Relaxed crystal structures

BiNbO3 (Pmma), relaxed in r2SCAN+rVV10:
{"group": "Pmma", "cell": {"a": 6.54, "b": 3.533, "c": 7.144}, "sites": [["Bi", "2a", 0, 0, 0], ["Nb", "2e", 0.25, 0, 0.5106], ["O", "2f", 0.25, 0.5, 0.6109], ["O", "4i", 0.0459, 0, 0.3253]]}

BiNbO3 (P21/c), relaxed in r2SCAN+rVV10:
{"group": "P2_1/c", "cell": {"a": 11.271, "b": 4.896, "c": 5.46, "beta": 90.09}, "sites": [["Bi", "4e", 0.3936, 0.5179, 0.7073], ["Nb", "4e", 0.1225, 0.0138, 0.8182], ["O", "4e", 0.2696, 0.1645, 0.9083], ["O", "4e", 0.1643, 0.7956, 0.5583], ["O", "4e", 0.9543, 0.817, 0.8503]]}

BiNbO3 (F-43m), relaxed in r2SCAN+rVV10:
{"group": "F-43m", "cell": {"a": 10.649}, "sites": [["Bi", "16e", 0.6028, 0.6028, 0.6028], ["Nb", "16e", 0.1254, 0.1254, 0.1254], ["O", "24f", 0.1853, 0, 0], ["O", "24g", 0.0639, 0.25, 0.25]]}

BiNbO3 (P21), relaxed in r2SCAN+rVV10:
{"group": "P2_1", "cell": {"a": 46.39, "b": 4.878, "c": 5.6, "beta": 91.61}, "sites": [["Nb", "2a", 0.0292, 0.0281, 0.5702], ["Nb", "2a", 0.0292, 0.5136, 0.0702], ["O", "2a", 0.9883, 0.8411, 0.5938], ["O", "2a", 0.9883, 0.7005, 0.0938], ["O", "2a", 0.0375, 0.8261, 0.3123], ["O", "2a", 0.0375, 0.7155, 0.8123], ["O", "2a", 0.0662, 0.1703, 0.6636], ["O", "2a", 0.0662, 0.3714, 0.1636], ["Nb", "2a", 0.1033, 0.0277, 0.7564], ["Nb", "2a", 0.1033, 0.514, 0.2564], ["O", "2a", 0.0948, 0.8232, 1.0122], ["O", "2a", 0.0948, 0.7185, 0.5122], ["O", "2a", 0.144, 0.8376, 0.7297], ["O", "2a", 0.144, 0.704, 0.2296], ["Nb", "2a", 0.162, 1.013, 0.4003], ["Nb", "2a", 0.1619, 0.5292, 0.9004], ["O", "2a", 0.1211, 0.2059, 0.4245], ["O", "2a", 0.1211, 0.3357, 0.9247], ["O", "2a", 0.1727, 0.2224, 0.1435], ["O", "2a", 0.1725, 0.3192, 0.6438], ["O", "2a", 0.1972, 0.8579, 0.4916], ["O", "2a", 0.1972, 0.6844, 0.9893], ["Bi", "2a", 0.2278, 0.5394, 0.3571], ["Bi", "2a", 0.2272, 1.0064, 0.8568], ["O", "2a", 0.2471, 0.874, 0.191], ["O", "2a", 0.2477, 0.6765, 0.6914], ["Nb", "2a", 0.2905, 0.0407, 0.2312], ["Nb", "2a", 0.2905, 0.512, 0.7392], ["O", "2a", 0.2724, 0.3235, 0.4165], ["O", "2a", 0.2726, 0.2197, 0.9158], ["O", "2a", 0.2987, 0.81, 0.4881], ["O", "2a", 0.2994, 0.7337, 0.9981], ["O", "2a", 0.3268, 0.1968, 0.1862], ["O", "2a", 0.3268, 0.3807, 0.6652], ["Bi", "2a", 0.3474, 0.5375, 0.3538], ["Bi", "2a", 0.3777, -0.1342, 0.8524], ["Bi", "2a", 0.405, 0.3498, 0.5824], ["Bi", "2a", 0.4287, -0.1511, 0.209], ["Bi", "2a", 0.463, 0.3503, 0.9941], ["Bi", "2a", 0.4862, -0.1504, 0.6392]]}

BiNbO3 (P21), relaxed in r2SCAN+rVV10:
{"group": "P2_1", "cell": {"a": 11.876, "b": 4.842, "c": 5.586, "beta": 84.73}, "sites": [["Nb", "2a", 0.117, 0.014, 0.55], ["Nb", "2a", 0.1162, 0.4886, 0.0439], ["O", "2a", 0.9559, 0.8075, 0.6129], ["O", "2a", 0.9567, 0.6854, 0.1139], ["O", "2a", 0.1557, 0.7873, 0.2883], ["O", "2a", 0.1574, 0.7052, 0.7806], ["O", "2a", 0.2583, 0.1708, 0.5845], ["O", "2a", 0.2563, 0.3464, 0.105], ["Bi", "2a", 0.3434, 0.5145, 0.3944], ["Bi", "2a", 0.4279, 0.8826, 0.9074]]}

BiNbO3 (P21), relaxed in r2SCAN+rVV10:
{"group": "P2_1", "cell": {"a": 37.366, "b": 4.784, "c": 5.559, "beta": 87}, "sites": [["Nb", "2a", 0.037, 0.0512, 0.5548], ["Nb", "2a", 0.0369, 0.5301, 0.0548], ["O", "2a", 0.9856, 0.8631, 0.6003], ["O", "2a", 0.9856, 0.7179, 0.1004], ["O", "2a", 0.0472, 0.8476, 0.2869], ["O", "2a", 0.0472, 0.7334, 0.7869], ["O", "2a", 0.083, 0.1989, 0.6216], ["O", "2a", 0.083, 0.3819, 0.1218], ["Nb", "2a", 0.1291, 0.0504, 0.6881], ["Nb", "2a", 0.129, 0.5308, 0.1878], ["O", "2a", 0.1183, 0.8439, -0.0468], ["O", "2a", 0.1182, 0.7377, 0.4527], ["O", "2a", 0.1798, 0.8558, 0.6374], ["O", "2a", 0.1798, 0.7274, 0.1384], ["Nb", "2a", 0.2032, 0.028, 0.3038], ["Nb", "2a", 0.2035, 0.5503, 0.8019], ["O", "2a", 0.1522, 0.226, 0.3489], ["O", "2a", 0.1522, 0.3565, 0.8482], ["O", "2a", 0.2165, 0.2527, 0.0437], ["O", "2a", 0.2174, 0.3324, 0.5401], ["O", "2a", 0.2469, 0.8575, 0.3633], ["O", "2a", 0.2463, 0.7261, 0.8657], ["Bi", "2a", 0.2831, 0.5449, 0.2165], ["Bi", "2a", 0.2915, -0.0276, 0.7141], ["O", "2a", 0.3115, 0.8779, 0.0506], ["O", "2a", 0.3078, 0.5993, 0.5465], ["Bi", "2a", 0.381, 0.0031, 0.4563], ["Bi", "2a", 0.3813, 0.5034, 0.1003], ["Bi", "2a", 0.4584, 0.0023, 0.582], ["Bi", "2a", 0.4594, 0.5022, 0.9393]]}

Bi3NbO3 (P21), no spin, relaxed in r2SCAN+rVV10:
{"group": "P2_1", "cell": {"a": 22.524, "b": 4.769, "c": 5.682, "beta": 86.38}, "sites": [["Nb", "2a", 0.0609, 0.0133, 0.41], ["Nb", "2a", 0.0618, 0.4915, 0.9184], ["O", "2a", 0.0223, 0.1911, 0.1018], ["O", "2a", 0.0228, 0.3051, 0.6011], ["O", "2a", 0.0819, 0.7863, 0.6561], ["O", "2a", 0.0837, 0.7104, 0.1639], ["O", "2a", 0.135, 0.1796, 0.3331], ["O", "2a", 0.135, 0.3445, 0.8128], ["Bi", "2a", 0.1793, 0.5122, 0.4962], ["Bi", "2a", 0.2435, 0.8129, 0.9757], ["Bi", "2a", 0.2976, 0.2988, 0.6785], ["Bi", "2a", 0.3514, 0.7985, 0.2812], ["Bi", "2a", 0.4193, 0.2996, 0.0333], ["Bi", "2a", 0.4739, 0.7983, 0.6502]]}

Bi3NbO3 (P-1), no spin, relaxed in r2SCAN+rVV10:
{"group": "P-1", "cell": {"a": 23.949, "b": 4.686, "c": 5.605, "alpha": 91.44, "beta": 84.21, "gamma": 80.32}, "sites": [["Nb", "2i", 0.0597, -0.0276, 0.7982], ["Nb", "2i", 0.0601, 0.4379, 0.3038], ["O", "2i", 0.9821, 0.7918, 0.8856], ["O", "2i", 0.981, 0.7317, 0.3842], ["O", "2i", 0.0832, 0.6758, 0.5615], ["O", "2i", 0.0895, 0.6752, 0.0686], ["O", "2i", 0.1265, 0.0913, 0.8277], ["O", "2i", 0.1252, 0.1649, 0.3179], ["Bi", "2i", 0.2082, 0.4261, 0.5383], ["Bi", "2i", 0.1779, 0.8116, 0.1107], ["Bi", "2i", 0.3238, 0.6271, 0.4352], ["Bi", "2i", 0.2917, 0.1403, 0.1054], ["Bi", "2i", 0.437, 0.0456, 0.5979], ["Bi", "2i", 0.4376, 0.5549, 0.9613]]}

BiNbO3 (P-1), relaxed in r2SCAN+rVV10:
{"group": "P-1", "cell": {"a": 46.944, "b": 4.849, "c": 5.595, "alpha": 89.94, "beta": 91.82, "gamma": 88.96}, "sites": [["Nb", "2i", 0.0293, 0.003, 0.8257], ["Nb", "2i", 0.0292, 0.4861, 0.3258], ["O", "2i", 0.9892, 0.8102, 0.8529], ["O", "2i", 0.9892, 0.6936, 0.3529], ["O", "2i", 0.0402, 0.7844, 0.574], ["O", "2i", 0.0402, 0.7015, 0.0741], ["O", "2i", 0.0639, 0.1593, 0.9147], ["O", "2i", 0.0639, 0.3181, 0.4148], ["Bi", "2i", 0.0943, 0.4678, 0.7758], ["Bi", "2i", 0.0943, 0.999, 0.2765], ["O", "2i", 0.1134, 0.1213, 0.6177], ["O", "2i", 0.1134, 0.3392, 0.1177], ["Nb", "2i", 0.1565, 0.9601, 0.6598], ["Nb", "2i", 0.1563, 0.4849, 0.1595], ["O", "2i", 0.1392, 0.6646, 0.8289], ["O", "2i", 0.1392, 0.7863, 0.3293], ["O", "2i", 0.163, 0.1728, 0.9215], ["O", "2i", 0.163, 0.2694, 0.4211], ["O", "2i", 0.1935, 0.8125, 0.5976], ["O", "2i", 0.1933, 0.6205, 0.0957], ["Nb", "2i", 0.2301, 0.9523, 0.5236], ["Nb", "2i", 0.2298, 0.468, 0.0227], ["O", "2i", 0.2215, 0.1589, 0.2626], ["O", "2i", 0.2213, 0.2627, 0.7633], ["O", "2i", 0.2702, 0.1361, 0.5708], ["O", "2i", 0.2703, 0.2692, 0.0675], ["Nb", "2i", 0.2884, 0.9595, 0.9071], ["Nb", "2i", 0.2879, 0.4399, 0.4018], ["O", "2i", 0.2482, 0.7703, 0.8631], ["O", "2i", 0.2474, 0.6399, 0.3623], ["O", "2i", 0.2984, 0.7419, 0.1674], ["O", "2i", 0.2981, 0.6513, 0.6623], ["O", "2i", 0.3243, 0.0914, 0.8308], ["O", "2i", 0.3225, 0.2608, 0.3391], ["Bi", "2i", 0.3634, 0.5185, 0.0293], ["Bi", "2i", 0.3474, 0.9477, 0.5228], ["Bi", "2i", 0.4074, 0.0029, 0.0594], ["Bi", "2i", 0.3981, 0.3365, 0.5712], ["Bi", "2i", 0.4688, 0.5001, 0.918], ["Bi", "2i", 0.4688, -0.0021, 0.5616]]}

BiNbO3 (P21/c), relaxed in r2SCAN+rVV10:
{"group": "P2_1/c", "cell": {"a": 5.652, "b": 4.861, "c": 45.699, "beta": 93.71}, "sites": [["Bi", "4e", 0.1239, 0.0854, 0.2047], ["Bi", "4e", 0.2499, 0.7308, 0.5001], ["Bi", "4e", 0.2852, 0.6908, 0.7625], ["Bi", "4e", 0.3364, 0.2435, 0.8085], ["Nb", "4e", 0.1476, 0.2484, 0.4368], ["Nb", "4e", 0.2341, 0.7357, 0.1235], ["Nb", "4e", 0.2643, 0.7482, 0.3767], ["Nb", "4e", 0.3515, 0.2498, 0.0632], ["O", "4e", 0.0017, 0.0266, 0.1311], ["O", "4e", 0.0743, 0.0477, 0.3994], ["O", "4e", 0.0736, 0.0888, 0.975], ["O", "4e", 0.1041, 0.0392, 0.5471], ["O", "4e", 0.1904, 0.5521, 0.5774], ["O", "4e", 0.231, 0.5573, 0.1562], ["O", "4e", 0.2683, 0.5608, 0.8432], ["O", "4e", 0.3075, 0.5519, 0.4217], ["O", "4e", 0.3954, 0.0396, 0.4528], ["O", "4e", 0.4273, 0.0545, 0.6006], ["O", "4e", 0.4287, 0.0873, 0.0251], ["O", "4e", 0.4937, 0.0341, 0.8686]]}
